Relaxed structures: GaAs/Al0.125Ga0.875As0.4375P0.5625 on GaAs(001)

Each layer is strained to the substrate's lattice, and an alloy is one quasirandom cell.

A superlattice of the two layers (Al4As35Ga44P13), relaxed in r2SCAN:
96
Lattice="7.9917 0 0 0 7.9917 0 0 0 33.2118" pbc="T T T"
Ga 4.008 4 0.743
Ga 7.979 4.035 0.708
Ga 3.997 7.987 0.729
Ga 7.99 7.953 0.699
As 1.989 4.002 2.123
As 6.002 4.002 2.145
As 1.99 7.984 2.123
As 6.001 7.985 2.127
Ga 1.989 1.998 3.527
Ga 6.002 1.994 3.535
Ga 1.996 5.992 3.541
Ga 5.994 5.997 3.549
As 3.994 1.996 4.935
As 0.001 1.996 4.952
As 0.001 5.994 4.955
As 3.993 5.994 4.952
Ga 0.001 0 6.362
Ga 3.994 0.003 6.356
Ga 0 3.994 6.36
Ga 3.995 3.992 6.354
As 1.999 0.001 7.769
As 5.992 0.001 7.769
As 1.999 3.994 7.769
As 5.992 3.994 7.769
Ga 1.998 1.997 9.18
Ga 5.993 1.998 9.181
Ga 1.998 5.994 9.178
Ga 5.993 5.994 9.18
As 0.001 1.997 10.592
As 3.994 1.997 10.592
As 0.002 5.995 10.593
As 3.994 5.995 10.591
Ga 0 0.001 12.007
Ga 3.995 0 12.005
Ga 0.004 3.995 12.003
Ga 3.992 3.996 12
As 1.999 0.002 13.423
As 5.992 0.002 13.419
As 2.001 3.994 13.423
As 5.992 3.995 13.402
Ga 2.005 1.998 14.844
Ga 5.988 2.009 14.824
Ga 1.997 5.994 14.833
Ga 5.995 5.985 14.817
As 7.981 2.001 16.236
As 4.005 5.988 16.237
As 7.983 5.993 16.237
As 4.007 2.005 16.257
Al 7.946 0.003 17.639
Ga 4.001 4.006 17.674
Ga 7.988 3.995 17.651
Ga 4.045 7.982 17.65
P 1.99 4.004 18.979
P 6.003 4.003 18.983
As 1.992 7.985 19.002
P 6.002 7.984 19.007
Ga 5.996 2.011 20.3
Ga 1.997 2.055 20.33
Ga 6.035 5.978 20.335
Al 1.957 5.939 20.36
As 4.003 2.025 21.722
As 7.986 2.02 21.722
As 4 5.965 21.715
P 7.987 5.967 21.702
Ga 0 7.935 23.034
Ga 7.985 4.049 23.117
Ga 3.996 7.988 23.08
Ga 4.003 3.999 23.169
P 1.984 4.011 24.461
P 6.009 4.012 24.458
As 1.983 7.978 24.462
As 6.009 7.978 24.46
Ga 1.946 2.048 25.804
Ga 6.046 2.056 25.79
Ga 1.995 5.945 25.846
Ga 5.996 5.938 25.836
As 4.005 2.02 27.155
P 7.982 2.023 27.157
P 4.003 5.968 27.154
P 7.984 5.971 27.157
Al 7.949 7.991 28.433
Ga 3.999 4.047 28.545
Ga 7.987 3.999 28.497
Ga 4.042 7.938 28.482
P 1.981 4.014 29.836
P 6.008 4.012 29.838
As 1.982 7.976 29.815
P 6.011 7.975 29.815
Ga 1.998 2.041 31.149
Ga 5.994 1.996 31.117
Al 1.941 5.955 31.206
Ga 6.049 5.994 31.175
As 4.004 2.004 32.542
As 7.983 2.002 32.541
As 4.002 5.987 32.539
P 7.983 5.989 32.56
